Relaxed structures: P4/mbm Nb3B2(100) on P63/mmc BN(0001)

4 cells of Nb3B2(100) on 15 of BN(0001), with [012] along [7-5-20]; the film is strained by +1.0% and −1.2% in the plane and +0.4% along its normal. The learned potential PET-MAD placed the film on the substrate, for up to three pairs of terminations. DFT then relaxed up to 6 Å on each side of the interface, with the rest of the substrate held and the rest of the film rigid, and the same atoms of each slab alone.

The interface (122 B, 90 N and 48 Nb atoms), relaxed in r2SCAN+rVV10:
260
Lattice="-2.5023 8.6682 0 -8.758 -2.1671 0 0 0 43.2" pbc="T T F"
N -7.49 -1.444 6.503
B -8.741 -0.722 6.504
B -6.239 -0.722 6.504
B -3.737 -0.722 6.504
N -8.741 0.723 6.503
N -6.239 0.723 6.503
N -3.737 0.723 6.503
N -1.235 0.723 6.503
B -7.49 1.445 6.504
B -4.988 1.445 6.504
B -2.486 1.445 6.504
N -9.993 2.89 6.503
N -7.49 2.89 6.503
N -4.988 2.89 6.503
N -2.486 2.89 6.503
B -8.741 3.612 6.504
B -6.239 3.612 6.504
B -3.737 3.612 6.504
B -1.234 3.612 6.504
N -8.741 5.057 6.503
N -6.239 5.057 6.503
N -3.737 5.057 6.503
B -9.992 5.779 6.504
B -7.49 5.779 6.504
B -4.988 5.779 6.504
B -2.486 5.779 6.504
N -7.49 7.224 6.503
N -4.988 7.224 6.503
N -2.486 7.224 6.503
B -3.737 7.946 6.504
B -7.516 -1.454 9.827
N -8.768 -0.732 9.827
N -6.265 -0.732 9.827
N -3.763 -0.732 9.827
B -8.768 0.713 9.827
B -6.265 0.713 9.827
B -3.763 0.713 9.827
B -1.261 0.713 9.827
N -7.517 1.436 9.827
N -5.014 1.436 9.827
N -2.512 1.436 9.827
B -10.019 2.88 9.827
B -7.516 2.88 9.827
B -5.014 2.88 9.827
B -2.512 2.88 9.827
N -8.768 3.603 9.827
N -6.265 3.603 9.827
N -3.763 3.603 9.827
N -1.261 3.603 9.827
B -8.768 5.047 9.827
B -6.265 5.047 9.827
B -3.763 5.047 9.827
N -10.019 5.77 9.827
N -7.517 5.77 9.827
N -5.014 5.77 9.827
N -2.512 5.77 9.827
B -7.516 7.214 9.827
B -5.014 7.214 9.827
B -2.512 7.214 9.827
N -3.763 7.937 9.827
N -7.507 -1.445 13.195
B -8.758 -0.722 13.195
B -6.256 -0.722 13.195
B -3.753 -0.722 13.195
N -8.758 0.722 13.195
N -6.256 0.722 13.195
N -3.753 0.722 13.195
N -1.251 0.722 13.195
B -7.507 1.445 13.195
B -5.005 1.445 13.195
B -2.502 1.445 13.195
N -10.009 2.889 13.195
N -7.507 2.889 13.195
N -5.005 2.889 13.195
N -2.502 2.889 13.195
B -8.758 3.612 13.195
B -6.256 3.612 13.195
B -3.753 3.612 13.195
B -1.251 3.612 13.195
N -8.758 5.056 13.195
N -6.256 5.056 13.195
N -3.753 5.056 13.195
B -10.009 5.779 13.195
B -7.507 5.779 13.195
B -5.005 5.779 13.195
B -2.502 5.779 13.195
N -7.507 7.223 13.195
N -5.005 7.223 13.195
N -2.502 7.223 13.195
B -3.753 7.946 13.195
B -7.507 -1.445 16.431
N -8.758 -0.722 16.431
N -6.256 -0.722 16.431
N -3.753 -0.722 16.431
B -8.758 0.722 16.431
B -6.256 0.722 16.431
B -3.753 0.722 16.431
B -1.251 0.722 16.431
N -7.507 1.445 16.431
N -5.005 1.445 16.431
N -2.502 1.445 16.431
B -10.009 2.889 16.431
B -7.507 2.889 16.431
B -5.005 2.889 16.431
B -2.502 2.889 16.431
N -8.758 3.612 16.431
N -6.256 3.612 16.431
N -3.753 3.612 16.431
N -1.251 3.612 16.431
B -8.758 5.056 16.431
B -6.256 5.056 16.431
B -3.753 5.056 16.431
N -10.009 5.779 16.431
N -7.507 5.779 16.431
N -5.005 5.779 16.431
N -2.502 5.779 16.431
B -7.507 7.223 16.431
B -5.005 7.223 16.431
B -2.502 7.223 16.431
N -3.753 7.946 16.431
N -7.505 -1.46 19.713
B -8.755 -0.737 19.706
B -6.254 -0.737 19.711
B -3.753 -0.737 19.699
N -8.756 0.708 19.703
N -6.255 0.708 19.708
N -3.751 0.707 19.696
N -1.248 0.708 19.702
B -7.505 1.43 19.702
B -5.003 1.428 19.704
B -2.501 1.43 19.699
N -10.008 2.873 19.676
N -7.505 2.875 19.692
N -5.003 2.874 19.707
N -2.503 2.875 19.693
B -8.757 3.597 19.691
B -6.255 3.596 19.698
B -3.753 3.597 19.694
B -1.25 3.596 19.688
N -8.756 5.043 19.695
N -6.254 5.041 19.706
N -3.752 5.042 19.693
B -10.008 5.764 19.7
B -7.505 5.764 19.7
B -5.003 5.765 19.698
B -2.499 5.764 19.686
N -7.506 7.208 19.704
N -5.003 7.209 19.695
N -2.501 7.209 19.695
B -3.751 7.931 19.696
N -8.761 3.579 22.682
N -3.764 -0.751 22.82
B -3.763 0.691 22.846
N -2.517 1.429 22.78
B -10.005 2.863 22.817
B -1.269 0.704 22.902
B -7.541 2.853 22.916
B -2.495 2.868 22.948
N -1.244 3.59 22.922
B -8.76 5.014 22.879
N -2.503 5.747 22.86
N -4.998 5.755 22.936
B -5.014 7.202 22.891
N -3.756 7.925 22.941
B -8.763 0.694 23.043
N -7.513 1.415 22.985
N -4.999 1.415 22.964
B -3.748 5.037 22.972
B -6.261 5.054 23.01
N -7.515 5.766 22.967
B -7.525 7.223 22.991
B -2.504 7.183 23.01
B -6.259 0.694 23.065
N -6.286 3.596 23.107
N -3.75 3.58 23.085
N -9.989 5.72 23.116
N -8.8 -0.759 23.176
N -6.26 -0.731 23.177
B -5.021 2.858 23.15
B -7.519 -1.483 23.481
Nb -3.688 2.179 25.448
Nb -0.778 0.601 25.471
Nb -6.492 3.74 25.519
Nb -9.322 5.443 25.482
B -3.002 0.074 25.985
B -8.632 3.297 26.007
B -2.701 7.107 26.034
B -5.824 1.665 26.058
Nb -7.06 -0.536 26.329
Nb -1.157 3.29 26.342
Nb -3.977 4.885 26.381
Nb -6.787 6.485 26.368
B -2.343 1.19 27.162
B -5.165 2.791 27.223
B -8.002 4.427 27.212
B -10.796 6.075 27.195
Nb -4.703 0.337 27.585
Nb -7.529 1.966 27.607
Nb -10.347 3.598 27.584
Nb -4.413 7.379 27.574
Nb -9.067 -0.688 28.427
Nb -3.124 3.094 28.433
Nb -5.946 4.709 28.449
Nb -8.754 6.347 28.443
B -6.788 -0.005 28.872
B -9.608 1.623 28.875
B -3.665 5.414 28.874
B -6.479 7.035 28.876
Nb -2.73 0.518 29.562
Nb -5.549 2.139 29.58
Nb -8.372 3.769 29.579
Nb -2.428 7.564 29.567
B -7.45 -1.141 30.201
B -1.504 2.65 30.2
B -4.319 4.274 30.206
B -7.137 5.901 30.21
Nb -5.153 -0.417 30.665
Nb -7.968 1.208 30.665
Nb -2.025 5 30.665
Nb -4.84 6.626 30.665
Nb -0.773 0.666 31.55
Nb -3.588 2.291 31.55
Nb -6.404 3.917 31.55
Nb -9.219 5.542 31.55
B -3.068 -0.058 32.002
B -5.883 1.567 32.002
B -8.699 3.192 32.002
B -2.756 6.985 32.002
Nb -7.116 -0.567 32.642
Nb -1.173 3.226 32.642
Nb -3.988 4.851 32.642
Nb -6.803 6.476 32.642
B -2.414 1.077 33.316
B -5.229 2.702 33.316
B -8.044 4.327 33.316
B -10.859 5.953 33.316
Nb -4.698 0.367 33.758
Nb -7.513 1.992 33.758
Nb -10.328 3.617 33.758
Nb -4.385 7.41 33.758
Nb -9.078 -0.719 34.607
Nb -3.135 3.074 34.607
Nb -5.95 4.699 34.607
Nb -8.765 6.324 34.607
B -6.745 0.073 35.018
B -9.56 1.698 35.018
B -3.617 5.49 35.018
B -6.432 7.116 35.018
Nb -2.736 0.515 35.878
Nb -5.551 2.14 35.878
Nb -8.366 3.765 35.878
Nb -2.423 7.558 35.878
B -7.395 -1.05 36.204
B -1.452 2.742 36.204
B -4.268 4.367 36.204
B -7.083 5.993 36.204
Nb -5.233 -0.557 36.702
Nb -8.048 1.068 36.702
Nb -2.105 4.861 36.702
Nb -4.92 6.486 36.702

The strained slab of P4/mbm Nb3B2(100) alone (32 B and 48 Nb atoms), relaxed in r2SCAN+rVV10:
80
Lattice="-2.5023 8.6682 0 -8.758 -2.1671 0 0 0 25.6" pbc="T T F"
Nb -0.824 0.541 7.212
Nb -3.639 2.166 7.212
Nb -6.454 3.792 7.212
Nb -9.269 5.417 7.212
B -2.983 0.052 7.68
B -5.798 1.678 7.68
B -8.613 3.303 7.68
B -2.67 7.095 7.68
Nb -7.073 -0.531 8.032
Nb -1.13 3.261 8.032
Nb -3.945 4.886 8.032
Nb -6.76 6.512 8.032
B -2.34 1.166 8.892
B -5.155 2.791 8.892
B -7.97 4.416 8.892
B -10.785 6.042 8.892
Nb -4.701 0.327 9.278
Nb -7.516 1.952 9.278
Nb -10.331 3.578 9.278
Nb -4.388 7.37 9.278
Nb -9.059 -0.72 10.131
Nb -3.116 3.072 10.131
Nb -5.931 4.698 10.131
Nb -8.746 6.323 10.131
B -6.782 -0.027 10.57
B -9.597 1.599 10.57
B -3.654 5.391 10.57
B -6.469 7.016 10.57
Nb -2.725 0.498 11.26
Nb -5.54 2.123 11.26
Nb -8.356 3.748 11.26
Nb -2.413 7.541 11.26
B -7.436 -1.161 11.895
B -1.493 2.632 11.895
B -4.308 4.257 11.895
B -7.123 5.882 11.895
Nb -5.141 -0.435 12.358
Nb -7.956 1.19 12.358
Nb -2.013 4.982 12.358
Nb -4.828 6.608 12.358
Nb -0.761 0.648 13.244
Nb -3.576 2.273 13.244
Nb -6.391 3.898 13.244
Nb -9.207 5.524 13.244
B -3.056 -0.077 13.695
B -5.872 1.549 13.695
B -8.687 3.174 13.695
B -2.744 6.966 13.695
Nb -7.104 -0.585 14.336
Nb -1.161 3.208 14.336
Nb -3.976 4.833 14.336
Nb -6.791 6.458 14.336
B -2.402 1.059 15.01
B -5.217 2.684 15.01
B -8.032 4.309 15.01
B -10.847 5.935 15.01
Nb -4.686 0.349 15.451
Nb -7.501 1.974 15.451
Nb -10.316 3.599 15.451
Nb -4.373 7.391 15.451
Nb -9.066 -0.737 16.3
Nb -3.123 3.056 16.3
Nb -5.938 4.681 16.3
Nb -8.753 6.306 16.3
B -6.733 0.055 16.711
B -9.548 1.68 16.711
B -3.605 5.472 16.711
B -6.42 7.098 16.711
Nb -2.724 0.497 17.572
Nb -5.539 2.122 17.572
Nb -8.354 3.747 17.572
Nb -2.411 7.539 17.572
B -7.383 -1.069 17.898
B -1.44 2.724 17.898
B -4.256 4.349 17.898
B -7.071 5.974 17.898
Nb -5.221 -0.575 18.395
Nb -8.036 1.05 18.395
Nb -2.093 4.842 18.395
Nb -4.908 6.468 18.395

The interface (122 B, 90 N and 48 Nb atoms), relaxed in r2SCAN+rVV10:
260
Lattice="-2.5023 8.6682 0 -8.758 -2.1671 0 0 0 44.8" pbc="T T F"
N -7.49 -1.444 7.182
B -8.741 -0.722 7.182
B -6.239 -0.722 7.182
B -3.737 -0.722 7.182
N -8.741 0.723 7.182
N -6.239 0.723 7.182
N -3.737 0.723 7.182
N -1.235 0.723 7.182
B -7.49 1.445 7.182
B -4.988 1.445 7.182
B -2.486 1.445 7.182
N -9.993 2.89 7.182
N -7.49 2.89 7.182
N -4.988 2.89 7.182
N -2.486 2.89 7.182
B -8.741 3.612 7.182
B -6.239 3.612 7.182
B -3.737 3.612 7.182
B -1.234 3.612 7.182
N -8.741 5.057 7.182
N -6.239 5.057 7.182
N -3.737 5.057 7.182
B -9.992 5.779 7.182
B -7.49 5.779 7.182
B -4.988 5.779 7.182
B -2.486 5.779 7.182
N -7.49 7.224 7.182
N -4.988 7.224 7.182
N -2.486 7.224 7.182
B -3.737 7.946 7.182
B -7.516 -1.454 10.505
N -8.768 -0.732 10.505
N -6.265 -0.732 10.505
N -3.763 -0.732 10.505
B -8.768 0.713 10.505
B -6.265 0.713 10.505
B -3.763 0.713 10.505
B -1.261 0.713 10.505
N -7.517 1.436 10.505
N -5.014 1.436 10.505
N -2.512 1.436 10.505
B -10.019 2.88 10.505
B -7.516 2.88 10.505
B -5.014 2.88 10.505
B -2.512 2.88 10.505
N -8.768 3.603 10.505
N -6.265 3.603 10.505
N -3.763 3.603 10.505
N -1.261 3.603 10.505
B -8.768 5.047 10.505
B -6.265 5.047 10.505
B -3.763 5.047 10.505
N -10.019 5.77 10.505
N -7.517 5.77 10.505
N -5.014 5.77 10.505
N -2.512 5.77 10.505
B -7.516 7.214 10.505
B -5.014 7.214 10.505
B -2.512 7.214 10.505
N -3.763 7.937 10.505
N -7.507 -1.445 13.874
B -8.758 -0.722 13.874
B -6.256 -0.722 13.874
B -3.753 -0.722 13.874
N -8.758 0.722 13.874
N -6.256 0.722 13.874
N -3.753 0.722 13.874
N -1.251 0.722 13.874
B -7.507 1.445 13.874
B -5.005 1.445 13.874
B -2.502 1.445 13.874
N -10.009 2.889 13.874
N -7.507 2.889 13.874
N -5.005 2.889 13.874
N -2.502 2.889 13.874
B -8.758 3.612 13.874
B -6.256 3.612 13.874
B -3.753 3.612 13.874
B -1.251 3.612 13.874
N -8.758 5.056 13.874
N -6.256 5.056 13.874
N -3.753 5.056 13.874
B -10.009 5.779 13.874
B -7.507 5.779 13.874
B -5.005 5.779 13.874
B -2.502 5.779 13.874
N -7.507 7.223 13.874
N -5.005 7.223 13.874
N -2.502 7.223 13.874
B -3.753 7.946 13.874
B -7.507 -1.445 17.109
N -8.758 -0.722 17.109
N -6.256 -0.722 17.109
N -3.753 -0.722 17.109
B -8.758 0.722 17.109
B -6.256 0.722 17.109
B -3.753 0.722 17.109
B -1.251 0.722 17.109
N -7.507 1.445 17.109
N -5.005 1.445 17.109
N -2.502 1.445 17.109
B -10.009 2.889 17.109
B -7.507 2.889 17.109
B -5.005 2.889 17.109
B -2.502 2.889 17.109
N -8.758 3.612 17.109
N -6.256 3.612 17.109
N -3.753 3.612 17.109
N -1.251 3.612 17.109
B -8.758 5.056 17.109
B -6.256 5.056 17.109
B -3.753 5.056 17.109
N -10.009 5.779 17.109
N -7.507 5.779 17.109
N -5.005 5.779 17.109
N -2.502 5.779 17.109
B -7.507 7.223 17.109
B -5.005 7.223 17.109
B -2.502 7.223 17.109
N -3.753 7.946 17.109
N -7.501 -1.468 20.412
B -8.752 -0.745 20.409
B -6.25 -0.745 20.409
B -3.751 -0.746 20.404
N -8.752 0.699 20.403
N -6.252 0.699 20.406
N -3.75 0.699 20.403
N -1.246 0.701 20.408
B -7.502 1.424 20.406
B -5.001 1.421 20.399
B -2.498 1.421 20.398
N -10.008 2.866 20.389
N -7.503 2.869 20.404
N -5.003 2.865 20.389
N -2.497 2.866 20.388
B -8.757 3.587 20.398
B -6.252 3.591 20.395
B -3.75 3.586 20.385
B -1.246 3.588 20.394
N -8.756 5.033 20.406
N -6.25 5.036 20.395
N -3.751 5.03 20.375
B -10.008 5.756 20.405
B -7.504 5.753 20.403
B -4.998 5.758 20.39
B -2.501 5.755 20.387
N -7.503 7.197 20.404
N -5.001 7.203 20.396
N -2.5 7.2 20.397
B -3.749 7.925 20.4
N -3.762 3.586 23.483
B -3.77 5.027 23.537
N -2.518 5.734 23.531
N -3.767 -0.762 23.634
B -10.039 2.842 23.638
B -5.003 2.859 23.573
B -2.521 2.872 23.615
N -1.262 3.568 23.598
N -5.022 5.748 23.586
B -2.529 7.168 23.631
B -7.515 -1.468 23.729
N -6.262 -0.757 23.696
B -8.77 0.687 23.704
B -6.28 0.682 23.723
B -3.791 0.675 23.688
N -7.526 1.407 23.698
N -5.028 1.414 23.668
N -8.785 3.584 23.722
N -6.255 3.571 23.651
B -8.789 5.034 23.661
B -6.265 5.031 23.688
N -10.045 5.745 23.661
N -7.528 5.739 23.677
B -7.518 7.19 23.688
B -5.026 7.181 23.683
N -8.764 -0.759 23.769
N -2.544 1.42 23.762
B -7.529 2.852 23.777
N -3.764 7.902 23.76
B -1.279 0.695 23.916
Nb -5.943 2.931 26.026
Nb -2.736 8.472 26.021
Nb -2.687 1.359 26.139
Nb -8.423 4.336 26.056
B -4.056 -0.682 27.003
B -6.791 0.954 27.033
B -9.691 2.576 27.006
B -3.697 6.391 26.979
Nb -6.338 -1.453 27.243
Nb -6.036 5.61 27.227
Nb -9.164 0.182 27.301
Nb -3.253 3.941 27.263
Nb -1.976 -0.353 28.115
Nb -4.761 1.258 28.128
Nb -7.599 2.899 28.141
Nb -10.419 4.537 28.097
B -8.425 -1.804 28.518
B -2.493 1.983 28.542
B -5.317 3.607 28.509
B -8.122 5.241 28.503
Nb -7.215 0.281 29.238
Nb -1.302 4.09 29.239
Nb -4.096 5.7 29.218
Nb -6.924 7.33 29.242
B -3.168 0.823 29.897
B -5.971 2.447 29.892
B -8.808 4.08 29.887
B -2.846 7.866 29.876
Nb -0.872 1.544 30.349
Nb -3.691 3.167 30.348
Nb -6.501 4.796 30.339
Nb -9.318 6.417 30.34
Nb -5.247 0.466 31.221
Nb -8.063 2.093 31.223
Nb -2.121 5.888 31.213
Nb -4.935 7.508 31.222
B -7.545 -0.264 31.685
B -1.603 3.528 31.685
B -4.418 5.153 31.685
B -7.233 6.779 31.685
Nb -2.84 1.389 32.34
Nb -5.655 3.014 32.34
Nb -8.471 4.639 32.34
Nb -2.528 8.432 32.34
B -4.073 -0.747 32.961
B -6.888 0.878 32.961
B -9.703 2.503 32.961
B -3.76 6.296 32.961
Nb -6.381 -1.495 33.452
Nb -9.196 0.13 33.452
Nb -3.253 3.923 33.452
Nb -6.068 5.548 33.452
Nb -1.985 -0.382 34.302
Nb -4.8 1.243 34.302
Nb -7.615 2.868 34.302
Nb -10.43 4.493 34.302
B -8.459 -1.845 34.81
B -2.516 1.948 34.81
B -5.331 3.573 34.81
B -8.146 5.198 34.81
Nb -7.225 0.293 35.383
Nb -1.282 4.085 35.383
Nb -4.097 5.711 35.383
Nb -6.912 7.336 35.383
B -3.191 0.779 36.053
B -6.006 2.404 36.053
B -8.821 4.03 36.053
B -2.878 7.822 36.053
Nb -0.897 1.503 36.593
Nb -3.712 3.128 36.593
Nb -6.527 4.754 36.593
Nb -9.342 6.379 36.593
Nb -5.31 0.365 37.347
Nb -8.125 1.99 37.347
Nb -2.182 5.783 37.347
Nb -4.997 7.408 37.347
B -7.529 -0.225 37.583
B -1.586 3.567 37.583
B -4.401 5.192 37.583
B -7.216 6.818 37.583

The strained slab of P4/mbm Nb3B2(100) alone (32 B and 48 Nb atoms), relaxed in r2SCAN+rVV10:
80
Lattice="-2.5023 8.6682 0 -8.758 -2.1671 0 0 0 25.6" pbc="T T F"
Nb -2.914 1.225 7.079
Nb -5.729 2.85 7.079
Nb -8.545 4.476 7.079
Nb -2.602 8.268 7.079
B -4.03 -0.707 7.888
B -6.845 0.918 7.888
B -9.66 2.544 7.888
B -3.717 6.336 7.888
Nb -6.344 -1.465 8.13
Nb -9.159 0.16 8.13
Nb -3.216 3.952 8.13
Nb -6.032 5.577 8.13
Nb -1.959 -0.372 9.043
Nb -4.774 1.254 9.043
Nb -7.59 2.879 9.043
Nb -10.405 4.504 9.043
B -8.427 -1.822 9.418
B -2.484 1.971 9.418
B -5.299 3.596 9.418
B -8.114 5.221 9.418
Nb -7.226 0.258 10.141
Nb -1.283 4.05 10.141
Nb -4.098 5.676 10.141
Nb -6.913 7.301 10.141
B -3.157 0.805 10.812
B -5.972 2.43 10.812
B -8.787 4.055 10.812
B -2.844 7.848 10.812
Nb -0.866 1.523 11.238
Nb -3.681 3.148 11.238
Nb -6.496 4.773 11.238
Nb -9.311 6.399 11.238
Nb -5.242 0.444 12.125
Nb -8.057 2.07 12.125
Nb -2.114 5.862 12.125
Nb -4.929 7.487 12.125
B -7.537 -0.284 12.595
B -1.594 3.509 12.595
B -4.409 5.134 12.595
B -7.224 6.759 12.595
Nb -2.832 1.37 13.25
Nb -5.647 2.995 13.25
Nb -8.462 4.62 13.25
Nb -2.519 8.412 13.25
B -4.064 -0.766 13.871
B -6.88 0.859 13.871
B -9.695 2.484 13.871
B -3.752 6.276 13.871
Nb -6.372 -1.514 14.362
Nb -9.188 0.111 14.362
Nb -3.245 3.903 14.362
Nb -6.06 5.529 14.362
Nb -1.977 -0.402 15.212
Nb -4.792 1.224 15.212
Nb -7.607 2.849 15.212
Nb -10.422 4.474 15.212
B -8.451 -1.864 15.72
B -2.508 1.928 15.72
B -5.323 3.554 15.72
B -8.138 5.179 15.72
Nb -7.217 0.274 16.293
Nb -1.274 4.066 16.293
Nb -4.089 5.691 16.293
Nb -6.904 7.317 16.293
B -3.183 0.76 16.963
B -5.998 2.385 16.963
B -8.813 4.011 16.963
B -2.87 7.803 16.963
Nb -0.889 1.484 17.503
Nb -3.704 3.109 17.503
Nb -6.519 4.735 17.503
Nb -9.334 6.36 17.503
Nb -5.301 0.346 18.257
Nb -8.116 1.971 18.257
Nb -2.174 5.764 18.257
Nb -4.989 7.389 18.257
B -7.52 -0.244 18.493
B -1.577 3.548 18.493
B -4.393 5.173 18.493
B -7.208 6.798 18.493

The interface (122 B, 90 N and 48 Nb atoms), relaxed in r2SCAN+rVV10:
260
Lattice="-2.5023 8.6682 0 -8.758 -2.1671 0 0 0 44.8" pbc="T T F"
N -7.49 -1.444 7.06
B -8.741 -0.722 7.06
B -6.239 -0.722 7.06
B -3.737 -0.722 7.06
N -8.741 0.723 7.06
N -6.239 0.723 7.06
N -3.737 0.723 7.06
N -1.235 0.723 7.06
B -7.49 1.445 7.06
B -4.988 1.445 7.06
B -2.486 1.445 7.06
N -9.993 2.89 7.06
N -7.49 2.89 7.06
N -4.988 2.89 7.06
N -2.486 2.89 7.06
B -8.741 3.612 7.06
B -6.239 3.612 7.06
B -3.737 3.612 7.06
B -1.234 3.612 7.06
N -8.741 5.057 7.06
N -6.239 5.057 7.06
N -3.737 5.057 7.06
B -9.992 5.779 7.06
B -7.49 5.779 7.06
B -4.988 5.779 7.06
B -2.486 5.779 7.06
N -7.49 7.224 7.06
N -4.988 7.224 7.06
N -2.486 7.224 7.06
B -3.737 7.946 7.06
B -7.516 -1.454 10.383
N -8.768 -0.732 10.383
N -6.265 -0.732 10.383
N -3.763 -0.732 10.383
B -8.768 0.713 10.383
B -6.265 0.713 10.383
B -3.763 0.713 10.383
B -1.261 0.713 10.383
N -7.517 1.436 10.383
N -5.014 1.436 10.383
N -2.512 1.436 10.383
B -10.019 2.88 10.383
B -7.516 2.88 10.383
B -5.014 2.88 10.383
B -2.512 2.88 10.383
N -8.768 3.603 10.383
N -6.265 3.603 10.383
N -3.763 3.603 10.383
N -1.261 3.603 10.383
B -8.768 5.047 10.383
B -6.265 5.047 10.383
B -3.763 5.047 10.383
N -10.019 5.77 10.383
N -7.517 5.77 10.383
N -5.014 5.77 10.383
N -2.512 5.77 10.383
B -7.516 7.214 10.383
B -5.014 7.214 10.383
B -2.512 7.214 10.383
N -3.763 7.937 10.383
N -7.507 -1.445 13.752
B -8.758 -0.722 13.752
B -6.256 -0.722 13.752
B -3.753 -0.722 13.752
N -8.758 0.722 13.752
N -6.256 0.722 13.752
N -3.753 0.722 13.752
N -1.251 0.722 13.752
B -7.507 1.445 13.752
B -5.005 1.445 13.752
B -2.502 1.445 13.752
N -10.009 2.889 13.752
N -7.507 2.889 13.752
N -5.005 2.889 13.752
N -2.502 2.889 13.752
B -8.758 3.612 13.752
B -6.256 3.612 13.752
B -3.753 3.612 13.752
B -1.251 3.612 13.752
N -8.758 5.056 13.752
N -6.256 5.056 13.752
N -3.753 5.056 13.752
B -10.009 5.779 13.752
B -7.507 5.779 13.752
B -5.005 5.779 13.752
B -2.502 5.779 13.752
N -7.507 7.223 13.752
N -5.005 7.223 13.752
N -2.502 7.223 13.752
B -3.753 7.946 13.752
B -7.507 -1.445 16.988
N -8.758 -0.722 16.988
N -6.256 -0.722 16.988
N -3.753 -0.722 16.988
B -8.758 0.722 16.988
B -6.256 0.722 16.988
B -3.753 0.722 16.988
B -1.251 0.722 16.988
N -7.507 1.445 16.988
N -5.005 1.445 16.988
N -2.502 1.445 16.988
B -10.009 2.889 16.988
B -7.507 2.889 16.988
B -5.005 2.889 16.988
B -2.502 2.889 16.988
N -8.758 3.612 16.988
N -6.256 3.612 16.988
N -3.753 3.612 16.988
N -1.251 3.612 16.988
B -8.758 5.056 16.988
B -6.256 5.056 16.988
B -3.753 5.056 16.988
N -10.009 5.779 16.988
N -7.507 5.779 16.988
N -5.005 5.779 16.988
N -2.502 5.779 16.988
B -7.507 7.223 16.988
B -5.005 7.223 16.988
B -2.502 7.223 16.988
N -3.753 7.946 16.988
N -7.5 -1.446 20.232
B -8.752 -0.724 20.235
B -6.248 -0.723 20.233
B -3.746 -0.726 20.238
N -8.752 0.721 20.226
N -6.247 0.722 20.23
N -3.744 0.719 20.244
N -1.244 0.718 20.238
B -7.5 1.441 20.23
B -4.995 1.442 20.238
B -2.494 1.443 20.238
N -10.001 2.888 20.237
N -7.498 2.886 20.234
N -4.998 2.886 20.243
N -2.495 2.887 20.24
B -8.749 3.609 20.237
B -6.248 3.61 20.238
B -3.747 3.61 20.24
B -1.245 3.611 20.235
N -8.752 5.054 20.244
N -6.249 5.054 20.236
N -3.747 5.054 20.238
B -10.002 5.778 20.238
B -7.5 5.777 20.237
B -4.999 5.778 20.239
B -2.495 5.775 20.24
N -7.5 7.221 20.234
N -4.996 7.223 20.236
N -2.493 7.22 20.244
B -3.744 7.942 20.24
N -8.745 -0.726 23.372
N -6.237 -0.719 23.433
B -8.747 0.72 23.42
N -7.495 1.443 23.416
N -4.987 5.786 23.392
B -7.49 -1.43 23.471
N -3.74 -0.723 23.542
B -6.243 0.724 23.468
B -1.227 0.72 23.521
B -10 2.889 23.536
B -7.49 2.883 23.489
B -4.994 2.887 23.521
N -6.241 3.611 23.48
N -1.235 3.617 23.451
B -6.229 5.06 23.483
B -3.745 5.063 23.5
N -2.491 5.782 23.533
B -7.496 7.224 23.543
B -4.991 7.223 23.494
N -3.737 7.946 23.516
B -3.735 0.715 23.616
N -4.986 1.442 23.573
B -2.479 2.904 23.599
N -8.742 3.609 23.576
N -3.747 3.612 23.563
B -8.742 5.055 23.609
N -9.995 5.793 23.647
N -7.487 5.77 23.557
B -2.49 7.223 23.562
N -2.476 1.448 23.682
B -8.245 0.097 26.523
B -2.283 3.906 26.53
B -5.107 5.534 26.508
B -7.926 7.166 26.533
Nb -1.719 1.688 26.707
Nb -4.492 3.31 26.704
Nb -7.34 4.953 26.705
Nb -10.134 6.542 26.714
Nb -6.122 0.528 27.49
Nb -8.933 2.151 27.489
Nb -2.987 5.95 27.481
Nb -5.807 7.577 27.481
B -3.812 1.275 27.99
B -6.628 2.898 27.989
B -9.441 4.525 27.992
B -3.501 8.314 27.995
Nb -8.558 -0.444 28.712
Nb -2.614 3.351 28.715
Nb -5.43 4.973 28.698
Nb -8.243 6.601 28.715
B -4.188 7.124 29.25
B -4.499 0.084 29.251
B -7.315 1.708 29.255
B -10.129 3.334 29.251
Nb -2.221 0.778 29.773
Nb -5.038 2.404 29.773
Nb -7.851 4.028 29.773
Nb -10.668 5.653 29.774
Nb -6.576 -0.261 30.642
Nb -9.39 1.363 30.642
Nb -3.449 5.157 30.641
Nb -6.261 6.781 30.641
B -8.887 -1.016 31.118
B -2.945 2.776 31.119
B -5.758 4.403 31.115
B -8.574 6.026 31.119
Nb -4.181 0.635 31.771
Nb -6.996 2.26 31.771
Nb -9.811 3.885 31.771
Nb -3.868 7.678 31.771
B -8.233 0.121 32.427
B -2.29 3.914 32.427
B -5.105 5.539 32.427
B -7.92 7.164 32.427
Nb -1.767 1.564 32.862
Nb -4.582 3.189 32.862
Nb -7.397 4.814 32.862
Nb -10.212 6.439 32.862
Nb -6.147 0.478 33.757
Nb -8.962 2.103 33.757
Nb -3.019 5.896 33.757
Nb -5.834 7.521 33.757
B -3.859 1.19 34.183
B -6.674 2.815 34.183
B -9.489 4.44 34.183
B -3.547 8.233 34.183
Nb -8.555 -0.44 34.874
Nb -2.612 3.352 34.874
Nb -5.427 4.977 34.874
Nb -8.242 6.603 34.874
B -4.533 0.024 35.564
B -7.348 1.649 35.564
B -10.164 3.274 35.564
B -4.221 7.066 35.564
Nb -2.246 0.733 35.944
Nb -5.061 2.358 35.944
Nb -7.877 3.983 35.944
Nb -10.692 5.608 35.944
Nb -6.618 -0.34 36.83
Nb -9.433 1.286 36.83
Nb -3.49 5.078 36.83
Nb -6.305 6.703 36.83
B -8.954 -1.13 37.088
B -3.011 2.662 37.088
B -5.826 4.287 37.088
B -8.641 5.912 37.088
Nb -4.107 0.758 37.909
Nb -6.922 2.383 37.909
Nb -9.737 4.008 37.909
Nb -3.794 7.801 37.909
